Relaxed point defects in Ag24BSi7O32 (R3)

Each is one defect in a periodic cell, named by the atoms that it adds and removes. Nearby atoms may have rearranged, and its site needn't be the most stable one. Unless it was free, the lattice is the bulk crystal's, which may come from another functional.

One O vacancy (Ag24BO31Si7, net moment 4.3 μB), relaxed in r2SCAN:
63
Lattice="8.3489 -4.8202 -3.4152 -8.3489 -4.8202 -3.4152 0 9.6405 -3.4152" pbc="T T T"
O -1.131 -0.787 -8.216
O 1.247 -0.586 -8.216
B 0 0 -8.181
O -0.116 1.372 -8.216
Ag 1.976 -2.075 -6.756
Ag -2.785 -0.674 -6.756
Ag 0.809 2.749 -6.756
O -1.392 -5.619 -6.602
O 1.289 -5.566 -6.584
O -0.103 -3.276 -6.585
O 2.889 1.549 -6.585
O 5.562 1.604 -6.602
O -5.465 1.667 -6.584
O -2.786 1.728 -6.585
O 4.176 3.899 -6.584
O -4.17 4.015 -6.602
Si -0.069 -4.82 -6.036
Si 4.208 2.351 -6.036
Si -4.14 2.469 -6.036
Ag -2.105 -7.53 -5.376
Ag 7.574 1.942 -5.376
Ag -5.469 5.588 -5.376
Ag -0.751 -1.876 -5.082
Ag 2 0.287 -5.082
Ag -1.249 1.588 -5.082
Ag 2.903 -5.539 -5.012
O -2.826 -3.287 -4.958
O -5.506 -3.165 -4.991
O 5.494 -3.186 -4.991
O 2.824 -3.076 -4.956
O -4.076 -0.908 -4.956
O 4.26 -0.804 -4.958
Ag -6.248 0.256 -5.012
O 1.252 3.984 -4.956
O -1.434 4.091 -4.958
Ag 3.345 5.283 -5.012
O 0.012 6.351 -4.991
O -0.065 -4.852 -4.397
Si -4.138 -2.458 -4.419
Si 4.198 -2.355 -4.419
O 4.234 2.37 -4.397
O -4.17 2.482 -4.397
Si -0.06 4.813 -4.419
Ag 6.253 -5.035 -3.661
Ag -7.487 -2.898 -3.661
Ag 1.234 7.933 -3.661
Ag -2.111 -4.96 -3.616
Ag 5.351 0.652 -3.616
Ag -3.24 4.308 -3.616
Ag 1.298 -3.173 -3.364
Ag -3.397 0.462 -3.364
Ag 2.099 2.711 -3.364
O -1.318 -0.794 -3.302
O 1.346 -0.745 -3.302
O -0.028 1.538 -3.302
O -4.161 -2.465 -2.777
O 4.215 -2.371 -2.777
O -0.054 4.836 -2.777
Si 0 0 -2.728
Ag -2.085 -2.532 -1.925
Ag 3.235 -0.539 -1.925
Ag -1.15 3.071 -1.925
O 0 0 -1.087
